Relaxed crystal structures

BaNi3O6 (P-31m), relaxed in r2SCAN:
{"group": "P-31m", "cell": {"a": 4.907, "c": 6.15}, "sites": [["Ba", "1b", 0, 0, 0.5], ["Ni", "1a", 0, 0, 0], ["Ni", "2c", "1/3", "2/3", 0], ["O", "6k", 0.3551, 0, 0.163]]}

BaPbNi2O6 (P312), relaxed in r2SCAN:
{"group": "P312", "cell": {"a": 5.251, "c": 6.216}, "sites": [["Ba", "1b", 0, 0, 0.5], ["Ni", "1a", 0, 0, 0], ["Ni", "1c", "1/3", "2/3", 0], ["Pb", "1e", "2/3", "1/3", 0], ["O", "6l", 0.3161, -0.0415, 0.1687]]}

BaNi2CoO6 (P312), relaxed in r2SCAN:
{"group": "P312", "cell": {"a": 4.886, "c": 6.197}, "sites": [["Ba", "1b", 0, 0, 0.5], ["Ni", "1a", 0, 0, 0], ["Ni", "1c", "1/3", "2/3", 0], ["Co", "1e", "2/3", "1/3", 0], ["O", "6l", 0.3412, -0.0025, 0.1595]]}

BaNi2MnO6 (P312), relaxed in r2SCAN:
{"group": "P312", "cell": {"a": 4.941, "c": 6.163}, "sites": [["Ba", "1b", 0, 0, 0.5], ["Ni", "1a", 0, 0, 0], ["Ni", "1c", "1/3", "2/3", 0], ["Mn", "1e", "2/3", "1/3", 0], ["O", "6l", 0.353, -0.0034, 0.1645]]}

BaNi2PtO6 (P312), relaxed in r2SCAN:
{"group": "P312", "cell": {"a": 5.125, "c": 6.311}, "sites": [["Ba", "1b", 0, 0, 0.5], ["Ni", "1a", 0, 0, 0], ["Ni", "1c", "1/3", "2/3", 0], ["Pt", "1e", "2/3", "1/3", 0], ["O", "6l", 0.3166, 0.0035, 0.16]]}

BaNi2PtO6 (P312), relaxed in PBE+U:
{"group": "P312", "cell": {"a": 5.253, "c": 6.231}, "sites": [["Ba", "1b", 0, 0, 0.5], ["Ni", "1a", 0, 0, 0], ["Ni", "1c", "1/3", "2/3", 0], ["Pt", "1e", "2/3", "1/3", 0], ["O", "6l", 0.3418, 0.0124, 0.1681]]}

BaNiO3 (P63/mmc), relaxed in PBE+U:
{"group": "P6_3/mmc", "cell": {"a": 5.691, "c": 4.858}, "sites": [["Ba", "2d", "1/3", "2/3", 0.75], ["Ni", "2a", 0, 0, 0], ["O", "6h", 0.1477, 0.2954, 0.25]]}
